Relaxed structures from a DFT study of a Si dangling bond (backed by three Si) near the interface of HfO2 on Si(001)

They can include metastable forms and reference structures, such as a clean host or a free molecule. Learned potentials proposed many of the starting structures, and made any amorphous part.

A periodic cell (H7Hf78O180Si208, charge -1), relaxed in HSE06:
473
Lattice="10.8885 10.8885 0 -10.8885 10.8885 0 -0.3885 -0.5417 31.6355" pbc="T T T"
O 1.355 9.361 0.18
O 1.353 20.248 0.18
O 1.193 4.143 0.31
O 1.192 15.03 0.311
Si -3.239 8.399 0.403
Si 7.65 8.399 0.403
Si 0.177 10.48 0.404
Si 0.175 21.368 0.404
Si -5.492 10.738 0.465
Si 5.398 10.739 0.464
Si 2.408 3.072 0.561
Si 2.407 13.96 0.562
Si -0.015 5.189 0.662
Si 2.412 8.231 0.711
Si -5.043 15.858 0.737
Si 5.846 15.857 0.737
Si -0.016 16.077 0.663
Si 2.411 19.119 0.711
Si -3.43 14.074 0.776
Si 7.459 14.073 0.776
Si 1.24 1.313 1.69
Si -1.543 9.484 1.706
Si 9.345 9.484 1.708
Si 1.24 12.202 1.691
Si -1.573 4.037 1.95
Si 3.985 4.101 1.937
Si -4.184 6.8 1.901
Si 6.705 6.801 1.901
Si -6.942 9.516 1.893
Si 3.948 9.517 1.892
Si -4.331 12.235 1.889
Si 6.558 12.235 1.89
Si 3.986 14.989 1.937
Si 1.15 6.752 1.974
Si -1.573 14.926 1.95
Si 1.15 17.64 1.975
Si -2.852 10.871 3.136
Si 8.037 10.871 3.137
Si -0.15 2.607 3.162
Si -5.595 8.129 3.241
Si 5.294 8.13 3.24
Si -0.247 8.156 3.214
Si -8.329 10.91 3.191
Si 2.56 10.909 3.191
Si -0.149 13.495 3.163
Si -0.247 19.044 3.215
Si 2.598 5.445 3.279
Si -2.832 5.48 3.309
Si -5.662 13.556 3.308
Si 5.227 13.556 3.308
Si 2.599 16.332 3.279
Si -2.832 16.37 3.31
Si 1.205 4.019 4.539
Si -4.209 9.516 4.538
Si 1.168 9.526 4.529
Si 6.68 9.517 4.539
Si 1.206 14.908 4.54
Si 1.167 20.415 4.53
Si 3.922 6.809 4.631
Si -7.008 12.21 4.644
Si -1.516 12.195 4.56
Si 3.881 12.21 4.644
Si 9.372 12.195 4.56
Si -4.251 14.961 4.588
Si 6.638 14.96 4.588
Si 3.922 17.696 4.632
Si -1.497 6.81 4.667
Si -1.497 17.7 4.668
Si -0.12 5.401 5.936
Si 2.527 8.171 5.93
Si -5.587 10.847 5.927
Si 5.301 10.847 5.929
Si -0.175 10.852 5.94
Si 10.713 10.853 5.941
Si -2.875 13.58 5.917
Si 8.013 13.581 5.918
Si -0.12 16.289 5.937
Si 2.526 19.058 5.929
Si 2.532 2.701 5.968
Si 5.277 5.421 5.965
Si -2.892 8.173 5.96
Si 7.995 8.173 5.961
Si 2.532 13.589 5.969
Si 5.278 16.309 5.965
Si 1.171 1.335 7.301
Si -1.511 4.054 7.273
Si 3.909 4.06 7.322
Si -4.247 6.797 7.3
Si 1.212 6.775 7.312
Si 6.639 6.799 7.3
Si -6.97 9.5 7.277
Si -1.527 9.507 7.326
Si 3.92 9.502 7.28
Si 9.36 9.509 7.327
Si -4.24 12.221 7.293
Si 1.172 12.221 7.301
Si 6.649 12.221 7.295
Si -1.511 14.942 7.273
Si 3.911 14.947 7.323
Si 1.212 17.663 7.314
Si -2.864 5.43 8.621
Si -8.329 10.865 8.624
Si 2.558 10.864 8.628
Si -2.868 16.316 8.618
Si -0.171 2.706 8.658
Si 2.564 5.424 8.696
Si -5.628 8.137 8.65
Si -0.168 8.13 8.67
Si 5.259 8.136 8.654
Si -2.893 10.865 8.682
Si 7.995 10.867 8.686
Si -5.606 13.576 8.663
Si -0.173 13.589 8.656
Si 5.284 13.575 8.667
Si 2.564 16.309 8.697
Si -0.171 19.019 8.67
Si -1.522 1.358 10.021
Si -4.221 4.084 9.978
Si 1.185 4.051 10.04
Si -6.946 6.778 10.044
Si -1.525 6.756 10.027
Si 3.938 6.781 10.047
Si -9.671 9.506 9.991
Si -4.283 9.492 10.02
Si 1.22 9.501 9.994
Si 6.604 9.495 10.024
Si -6.998 12.211 10.007
Si -1.522 12.24 10.02
Si 3.894 12.209 10.011
Si 1.186 14.931 10.038
Si -4.227 14.974 9.976
Si -1.531 17.646 10.024
Si -0.125 -0.002 11.342
Si -0.131 10.876 11.341
Si -2.872 13.64 11.345
Si 2.549 2.677 11.391
Si -2.863 2.759 11.356
Si -5.573 5.397 11.384
Si -0.154 5.42 11.415
Si 5.305 5.393 11.383
Si -2.937 8.092 11.356
Si 7.944 8.087 11.361
Si -8.322 8.154 11.367
Si 2.564 8.152 11.378
Si 5.226 10.849 11.388
Si -5.658 10.855 11.378
Si 2.543 13.555 11.397
Si -0.165 16.296 11.403
Si -1.527 9.483 12.587
Si 9.356 9.493 12.577
Si -4.307 12.317 12.623
Si 6.584 12.317 12.619
Si 3.929 4.034 12.723
Si 1.249 6.774 12.743
Si 3.942 14.912 12.714
Si 1.246 17.655 12.716
Si 1.196 1.337 12.795
Si -1.512 4.069 12.8
Si -4.246 6.729 12.805
Si 6.618 6.733 12.808
Si -7.002 9.49 12.786
Si 3.883 9.485 12.801
Si 1.2 12.197 12.798
Si -1.523 14.947 12.789
Si -2.899 10.929 13.793
Si 7.99 10.932 13.8
Si -0.196 19.035 13.942
Si -0.179 8.166 13.972
Si 2.662 5.428 14.109
Si -5.66 8.085 14.129
Si -5.62 13.586 14.121
Si 5.273 13.58 14.128
Si 2.646 16.29 14.082
Si -0.105 2.753 14.184
Si -2.86 5.391 14.218
Si 5.199 8.064 14.157
Si 2.522 10.83 14.213
Si -8.343 10.866 14.187
Si -0.131 13.604 14.158
Si -2.897 16.256 14.195
Si -4.205 9.594 15.143
Si 6.671 9.589 15.13
Si -1.638 1.329 15.278
Si -1.642 12.192 15.29
Si -1.371 6.776 15.426
Si -9.769 9.419 15.409
Si -1.422 17.656 15.389
Si 1.31 4.147 15.537
Si 1.168 9.343 15.479
Si 3.96 12.182 15.547
Si 1.305 14.973 15.5
Si -4.284 4.031 15.58
Si -6.962 6.716 15.609
Si -6.929 12.204 15.555
Si -4.307 14.919 15.591
Si 3.847 6.769 15.669
Si -2.763 8.342 16.416
Si 8.11 8.349 16.411
Si -0.532 10.579 16.538
Si 10.322 10.6 16.538
Si 1.985 18.498 16.625
Si -5.339 10.878 16.733
Si 5.56 10.873 16.735
Si -3.21 13.179 16.75
Si 0.331 16.75 16.694
Si 0.443 5.986 16.759
Si 7.686 13.183 16.754
Si 2.908 2.985 16.882
Si 2.913 13.846 16.873
Si 2.09 7.752 16.957
Si 5.122 5.231 17.082
Si 5.144 16.085 17.082
O -1.712 9.493 17.19
O 9.173 9.491 17.181
O -3.901 7.664 17.319
O 6.994 7.66 17.323
O -4.255 12 17.299
O 6.643 12.002 17.291
O 4.031 14.904 17.542
O 4.036 4.022 17.568
H -2.508 2.834 17.947
H -2.513 13.719 17.943
O -0.297 0.416 18.003
O -5.89 9.905 17.956
O 5.034 9.906 17.967
O -0.3 11.311 18.006
H 2.187 18.924 18.027
O -0.027 5.426 18.212
O -0.035 16.306 18.202
O 2.357 2.329 18.28
O 2.35 13.214 18.272
O -5.159 5.754 18.508
O 5.738 5.76 18.516
Hf -4.915 8.001 19.013
Hf 5.976 7.995 19.02
Hf -1.666 10.23 19.284
Hf 9.224 10.225 19.287
Hf 0.991 1.396 19.439
O -3.18 8.981 19.408
O 7.72 8.971 19.409
Hf 0.984 12.284 19.437
O -9.219 10.297 19.531
O -6.986 7.894 19.567
O 3.92 7.879 19.588
O 1.654 10.313 19.551
Hf -7.214 10 19.699
Hf 3.652 9.967 19.663
O -0.32 2.833 19.774
O -0.322 13.728 19.779
Hf -0.776 4.858 19.935
O -2.316 6.147 19.857
O -2.816 11.775 19.881
O 8.072 11.766 19.875
O 4.308 11.935 19.94
O -6.571 11.951 19.945
Hf -0.783 15.745 19.948
O -2.314 17.037 19.85
O -4.931 13.896 20.045
O 5.952 13.893 20.03
Hf 3.927 14.046 20.196
Hf -6.963 14.059 20.188
O -0.795 8.754 20.305
O -0.78 19.635 20.293
Hf -4.071 4.952 20.433
Hf -4.073 15.846 20.434
O 2.469 4.561 20.484
O 2.476 15.449 20.481
O -2.397 3.768 20.616
O -5.411 9.733 20.62
O 5.469 9.721 20.606
O -2.396 14.663 20.63
O -4.382 7.12 20.721
O 6.515 7.124 20.737
O -0.409 0.377 20.76
O -0.414 11.272 20.764
Hf -4.651 11.788 20.773
Hf 6.226 11.765 20.762
O 4.801 5.058 21.039
O 4.806 15.946 21.045
O 2.075 1.974 21.053
Hf 3.317 6.61 21.119
O 2.077 12.868 21.051
Hf 3.334 17.504 21.126
Hf -2.521 7.845 21.157
Hf -2.511 18.733 21.162
Hf -1.694 2.01 21.35
Hf -1.686 12.899 21.36
O 0.325 5.272 21.534
Hf -10.044 9.577 21.461
Hf 0.845 9.579 21.459
O 0.333 16.164 21.531
O 1.501 7.644 21.574
O -7.957 10.078 21.625
O 2.938 10.06 21.611
O 1.509 18.534 21.573
O -3.29 9.896 21.897
O 7.597 9.884 21.887
O -3.576 12.822 22.183
O 7.303 12.813 22.168
O -6.866 13.776 22.23
O 4.033 13.769 22.23
Hf 1.644 3.807 22.271
O -6.478 7.671 22.317
O 4.405 7.65 22.323
Hf 1.652 14.695 22.268
O -1.763 6.36 22.421
O -1.761 17.236 22.419
O -0.241 2.812 22.546
O -3.997 4.944 22.483
O -0.234 13.709 22.549
O -4.004 15.832 22.486
O -5.654 11.369 22.643
O 5.233 11.354 22.634
Hf -5.201 9.114 22.747
Hf 5.68 9.095 22.731
Hf 3.187 11.749 22.71
Hf -7.7 11.765 22.724
O -0.724 19.62 22.834
O 3.022 5.433 22.925
O -0.715 8.74 22.851
O 3.03 16.325 22.924
Hf 0.146 6.766 22.989
Hf 0.148 17.652 22.989
O -3.488 7.962 23.239
O 7.403 7.957 23.242
Hf -5.887 15.42 23.207
Hf 5.009 15.415 23.209
O -9.832 10.629 23.261
O 1.074 10.639 23.251
O -1.663 11.648 23.398
O 9.209 11.646 23.397
O 2.019 2.251 23.663
Hf 8.599 9.748 23.706
Hf -2.281 9.754 23.707
O 2.031 13.139 23.658
Hf -3.064 6.01 24.012
Hf -3.066 16.893 24.012
Hf 0.192 1.473 24.074
O 0.853 5.044 24.053
Hf -4.125 12.379 24.088
Hf 0.206 12.366 24.073
Hf 6.769 12.374 24.077
O 0.858 15.933 24.051
O 1.625 7.726 24.341
O 1.624 18.614 24.341
O -4.234 10.358 24.431
O 6.655 10.355 24.427
O -4.929 14.131 24.391
O 5.978 14.132 24.388
O -5.164 5.987 24.51
O 5.724 5.984 24.514
O -7.588 10.633 24.478
O 3.304 10.628 24.472
O 4.967 8.577 24.748
O -0.964 6.648 24.837
O -5.924 8.58 24.753
O -0.963 17.535 24.835
Hf 2.604 5.99 24.934
Hf 2.608 16.877 24.935
O 3.655 4.244 25.081
O 3.661 15.129 25.08
O -2.35 4.418 25.214
Hf -9.235 9.583 25.241
Hf 1.658 9.582 25.239
O -2.349 15.302 25.214
O 0.233 2.852 25.532
O 0.242 13.742 25.533
O -5.771 12.225 25.597
O 5.117 12.226 25.585
O -2.043 9.606 25.7
O 8.849 9.604 25.697
Hf -0.383 4.798 25.76
O -3.244 7.037 25.842
O -10.16 11.292 25.784
O 0.732 11.291 25.781
O -2.916 12.399 25.764
O 7.974 12.397 25.76
Hf -0.381 15.686 25.76
O -3.243 17.922 25.843
Hf -6.098 10.27 25.877
Hf 4.795 10.27 25.867
Hf -5.218 7.248 26.098
Hf 5.67 7.248 26.098
Hf -6.514 13.888 26.395
Hf 4.373 13.882 26.395
O 1.404 5.647 26.535
O -7.238 6.819 26.486
O 3.65 6.819 26.486
O 1.406 16.535 26.535
Hf -1.479 7.769 26.559
Hf -1.48 18.655 26.559
O 0.34 8.718 26.716
O 0.339 19.606 26.717
Hf -3.094 3.282 26.847
O -7.831 9.483 26.765
O 3.062 9.483 26.759
O -4.956 4.17 26.901
Hf -3.091 14.171 26.853
O -4.953 15.06 26.903
O -4.67 9.184 27.047
O 6.222 9.186 27.043
Hf 0.481 1.821 27.349
O 2.508 2.689 27.342
Hf -2.873 10.751 27.306
Hf 8.015 10.753 27.302
Hf 0.484 12.709 27.349
O 2.509 13.577 27.343
O -1.114 3.381 27.353
O -1.11 14.269 27.353
O -0.991 5.988 27.507
O -0.99 16.875 27.507
O -1.061 0.485 27.856
O -6.386 11.197 27.94
O 4.504 11.2 27.933
O -1.058 11.375 27.856
O -3.768 12.585 28.032
O 7.118 12.585 28.026
Hf 2.318 6.636 28.103
O -4.791 6.726 28.124
O 6.099 6.726 28.124
Hf 2.318 17.526 28.104
O -1.981 8.896 28.208
O 8.904 8.893 28.207
O -9.452 11.096 28.543
O 1.44 11.096 28.54
O -3.066 4.324 28.733
O 3.669 5.272 28.684
Hf -0.067 9.715 28.681
O -3.064 15.212 28.736
O 3.669 16.162 28.686
Hf -0.07 20.603 28.681
Hf -7.769 9.914 28.761
Hf 3.124 9.913 28.755
O -6.156 13.826 28.772
O 4.731 13.826 28.772
Hf -5.042 4.874 28.886
Hf -5.041 15.763 28.887
Hf -0.804 4.616 29.018
O -9.241 8.44 28.969
O 1.652 8.441 28.966
Hf -0.801 15.504 29.019
O 0.528 2.965 29.083
O 0.53 13.853 29.083
Hf 2.5 3.603 29.162
O 1.198 5.346 29.18
Hf -4.517 8.478 29.178
Hf 6.378 8.479 29.175
O -3.94 10.436 29.173
O 6.95 10.438 29.17
Hf 2.502 14.492 29.163
O 1.199 16.234 29.18
O -6.488 8.487 29.288
O 4.407 8.491 29.285
Hf -5.246 12.04 29.274
Hf 5.643 12.04 29.271
O -3.4 7.38 30.511
O 7.491 7.38 30.512
O -0.653 10.226 30.519
O 10.232 10.225 30.52
O -6.387 10.915 30.699
O 4.504 10.917 30.697
O -5.504 4.837 30.81
O -8.125 13.323 30.759
O 2.764 13.324 30.76
O -5.504 15.727 30.811
O -1.104 5.096 30.919
H -3.602 13.188 30.937
H 7.283 13.184 30.937
O -1.103 15.985 30.919
H 2.672 7.011 31.192
H 2.672 17.9 31.191
O -4.772 9.045 31.628
O 6.119 9.046 31.628
